Relaxed crystal structures

AuNbSe4 (P63/mmc), relaxed in r2SCAN+rVV10:
{"group": "P6_3/mmc", "cell": {"a": 3.586, "c": 23.984}, "sites": [["Au", "2a", 0, 0, 0], ["Nb", "2c", "1/3", "-1/3", 0.25], ["Se", "4f", "1/3", "2/3", 0.0632], ["Se", "4f", "2/3", "1/3", 0.1827]]}

AuNbSe4 (C2/m), relaxed in r2SCAN+rVV10:
{"group": "C2/m", "cell": {"a": 13.007, "b": 3.397, "c": 13.166, "beta": 103.01}, "sites": [["Au", "4i", 0.059, 0, 0.1387], ["Nb", "4i", 0.1444, 0.5, 0.3644], ["Se", "4i", 0.8787, 0, 0.0253], ["Se", "4i", 0.2375, 0, 0.2607], ["Se", "4i", 0.99, 0, 0.3015], ["Se", "4i", 0.1516, 0, 0.5179]]}

AuNbSe4 (C2/m), relaxed in r2SCAN+rVV10:
{"group": "C2/m", "cell": {"a": 27.231, "b": 3.56, "c": 12.117, "beta": 106.07}, "sites": [["Au", "2a", 0, 0, 0], ["Au", "2c", 0, 0, 0.5], ["Au", "4i", 0.9629, 0.5, 0.195], ["Nb", "4i", 0.1814, 0, 0.3869], ["Nb", "4i", 0.2719, 0.5, 0.1764], ["Se", "4i", 0.2556, 0.5, 0.3939], ["Se", "4i", 0.1334, 0.5, 0.4849], ["Se", "4i", 0.1196, 0.5, 0.264], ["Se", "4i", 0.1984, 0, 0.1755], ["Se", "4i", 0.3404, 0, 0.2873], ["Se", "4i", 0.2989, 0, 0.0424], ["Se", "4i", 0.9212, 0, 0.0582], ["Se", "4i", 0.0143, 0, 0.3142]]}

AuNbSe4 (P2/m), relaxed in r2SCAN+rVV10:
{"group": "P2/m", "cell": {"a": 6.245, "b": 6.512, "c": 7.74, "beta": 110.4}, "sites": [["Au", "2m", 0.3371, 0, 0.5761], ["Nb", "2i", 0, 0.2297, 0], ["Se", "2m", 0.0006, 0, 0.7152], ["Se", "2m", 0.367, 0, 0.1173], ["Se", "2n", 0.1881, 0.5, 0.2761], ["Se", "2n", 0.2086, 0.5, 0.8389]]}

AuNbSe4 (C2/m), relaxed in r2SCAN+rVV10:
{"group": "C2/m", "cell": {"a": 79.3, "b": 3.554, "c": 12.224, "beta": 103.77}, "sites": [["Au", "2a", 0, 0, 0], ["Au", "2c", 0, 0, 0.5], ["Au", "4i", 1.0002, 0.5, 0.2483], ["Au", "4i", 0.0578, 0.5, -0.008], ["Au", "4i", 0.0534, 0.5, 0.5007], ["Au", "4i", 0.0565, 0, 0.25], ["Au", "4i", 0.0556, 0, 0.7446], ["Nb", "4i", 0.1213, 0.5, 0.1918], ["Nb", "4i", 0.1515, 0, -0.0295], ["Nb", "4i", 0.1677, 0, 0.4034], ["Nb", "4i", 0.1374, 0.5, 0.6252], ["Nb", "4i", 0.2268, 0.5, 0.894], ["Nb", "4i", 0.2572, 0, 0.6732], ["Se", "4i", 0.9822, 0, 0.1352], ["Se", "4i", 0.0179, 0, 0.3633], ["Se", "4i", 0.0401, 0.5, 0.1284], ["Se", "4i", 0.0746, 0.5, 0.849], ["Se", "4i", 0.0725, 0.5, 0.3741], ["Se", "4i", 0.0364, 0.5, 0.6402], ["Se", "4i", 0.1464, 0, 0.1905], ["Se", "4i", 0.1057, 0, 0.2958], ["Se", "4i", 0.0995, 0, 0.0803], ["Se", "4i", 0.1264, 0.5, -0.0229], ["Se", "4i", 0.1744, 0.5, 0.0765], ["Se", "4i", 0.1613, 0.5, 0.8354], ["Se", "4i", 0.1427, 0.5, 0.4045], ["Se", "4i", 0.184, 0.5, 0.3025], ["Se", "4i", 0.1894, 0.5, 0.516], ["Se", "4i", 0.1623, 0, 0.6167], ["Se", "4i", 0.1144, 0, 0.5204], ["Se", "4i", 0.1277, 0, 0.7607], ["Se", "4i", 0.2519, 0, 0.8934], ["Se", "4i", 0.2105, 0, -0.0056], ["Se", "4i", 0.2052, 0, 0.7814], ["Se", "4i", 0.2323, 0.5, 0.681], ["Se", "4i", 0.28, 0.5, 0.779], ["Se", "4i", 0.2668, 0.5, 0.5373]]}

AuNbSe4 (C2/m), relaxed in r2SCAN+rVV10:
{"group": "C2/m", "cell": {"a": 16.4, "b": 3.502, "c": 9.097, "beta": 92.36}, "sites": [["Au", "2a", 0, 0, 0], ["Au", "2c", 0, 0, 0.5], ["Nb", "4i", 0.802, 0.5, 0.2081], ["Se", "4i", 0.8295, 0, 0.9945], ["Se", "4i", 0.6951, 0, 0.2969], ["Se", "4i", 0.8561, 0, 0.4051], ["Se", "4i", 0.9706, 0.5, 0.199]]}

AuTiSe4 (C2/m), no spin, relaxed in r2SCAN+rVV10:
{"group": "C2/m", "cell": {"a": 15.42, "b": 3.578, "c": 9.84, "beta": 102.59}, "sites": [["Au", "2a", 0, 0, 0], ["Au", "2c", 0, 0, 0.5], ["Ti", "4i", 0.7879, 0.5, 0.2033], ["Se", "4i", 0.8463, 0, 1.0453], ["Se", "4i", 0.6699, 0, 0.2373], ["Se", "4i", 0.8064, 0, 0.3963], ["Se", "4i", 0.9689, 0.5, 0.3168]]}

AuNbSe4 (P-1), relaxed in r2SCAN+rVV10:
{"group": "P-1", "cell": {"a": 7.981, "b": 7.068, "c": 10.11, "alpha": 90.25, "beta": 103.93, "gamma": 76.79}, "sites": [["Au", "1a", 0, 0, 0], ["Au", "1c", 0, 0.5, 0], ["Au", "1b", 0, 0, 0.5], ["Au", "1g", 0, 0.5, 0.5], ["Nb", "2i", 0.5739, 0.3348, 0.195], ["Nb", "2i", 0.5764, 0.8785, 0.1998], ["Se", "2i", 0.6953, 0.0703, 0.0389], ["Se", "2i", 0.6955, 0.5793, 0.0492], ["Se", "2i", 0.3274, 0.1721, 0.2536], ["Se", "2i", 0.34, 0.6662, 0.2311], ["Se", "2i", 0.6062, 0.1037, 0.4038], ["Se", "2i", 0.6115, 0.5958, 0.3882], ["Se", "2i", 0.9333, 0.2596, 0.3158], ["Se", "2i", 0.9383, 0.77, 0.317]]}

AuNbSe4 (C2/m), relaxed in r2SCAN+rVV10:
{"group": "C2/m", "cell": {"a": 78.323, "b": 3.554, "c": 12.217, "beta": 102.19}, "sites": [["Au", "2a", 0, 0, 0], ["Au", "2c", 0, 0, 0.5], ["Au", "4i", -0.0009, 0.5, 0.7548], ["Au", "4i", 0.0572, 0.5, 0.1642], ["Au", "4i", 0.0554, 0.5, 0.6593], ["Au", "4i", 0.0594, 0, 0.905], ["Au", "4i", 0.0533, 0, 0.4176], ["Nb", "4i", 0.1206, 0.5, 0.2153], ["Nb", "4i", 0.151, 0, 0.9889], ["Nb", "4i", 0.1672, 0, 0.4188], ["Nb", "4i", 0.1366, 0.5, 0.6459], ["Nb", "4i", 0.2267, 0.5, 0.8982], ["Nb", "4i", 0.2573, 0, 0.6719], ["Se", "4i", 0.9811, 0, 0.8163], ["Se", "4i", 0.017, 0, 0.6921], ["Se", "4i", 0.0418, 0.5, 0.9707], ["Se", "4i", 0.0715, 0.5, 0.3605], ["Se", "4i", 0.0766, 0.5, 0.8346], ["Se", "4i", 0.0353, 0.5, 0.4788], ["Se", "4i", 0.1458, 0, 0.2097], ["Se", "4i", 0.1051, 0, 0.3229], ["Se", "4i", 0.0986, 0, 0.1077], ["Se", "4i", 0.1257, 0.5, 1.0001], ["Se", "4i", 0.174, 0.5, 0.0907], ["Se", "4i", 0.1608, 0.5, 0.8517], ["Se", "4i", 0.142, 0.5, 0.4245], ["Se", "4i", 0.1837, 0.5, 0.3151], ["Se", "4i", 0.189, 0.5, 0.5277], ["Se", "4i", 0.1616, 0, 0.633], ["Se", "4i", 0.1134, 0, 0.546], ["Se", "4i", 0.127, 0, 0.7835], ["Se", "4i", 0.2519, 0, 0.893], ["Se", "4i", 0.2102, 0, 1.0017], ["Se", "4i", 0.2049, 0, 0.7895], ["Se", "4i", 0.2322, 0.5, 0.6842], ["Se", "4i", 0.2802, 0.5, 0.7735], ["Se", "4i", 0.2669, 0.5, 0.5342]]}

AuNbSe4 (P21/c), relaxed in r2SCAN+rVV10:
{"group": "P2_1/c", "cell": {"a": 13.582, "b": 6.205, "c": 6.43, "beta": 95.96}, "sites": [["Au", "4e", 0.043, 0.1975, 0.0095], ["Nb", "4e", 0.2638, 0.7499, 0.3083], ["Se", "4e", 0.1168, 0.6064, 0.026], ["Se", "4e", 0.2159, 0.077, 0.0478], ["Se", "4e", 0.3488, 0.0407, 0.5764], ["Se", "4e", 0.4174, 0.6849, 0.5921]]}

AuNbSe4 (P21/c), no spin, relaxed in r2SCAN+rVV10:
{"group": "P2_1/c", "cell": {"a": 13.582, "b": 6.205, "c": 6.43, "beta": 95.97}, "sites": [["Au", "4e", 0.043, 0.1975, 0.0095], ["Nb", "4e", 0.2638, 0.7499, 0.3084], ["Se", "4e", 0.1168, 0.6063, 0.026], ["Se", "4e", 0.216, 0.077, 0.0479], ["Se", "4e", 0.3488, 0.0407, 0.5765], ["Se", "4e", 0.4173, 0.6848, 0.5923]]}
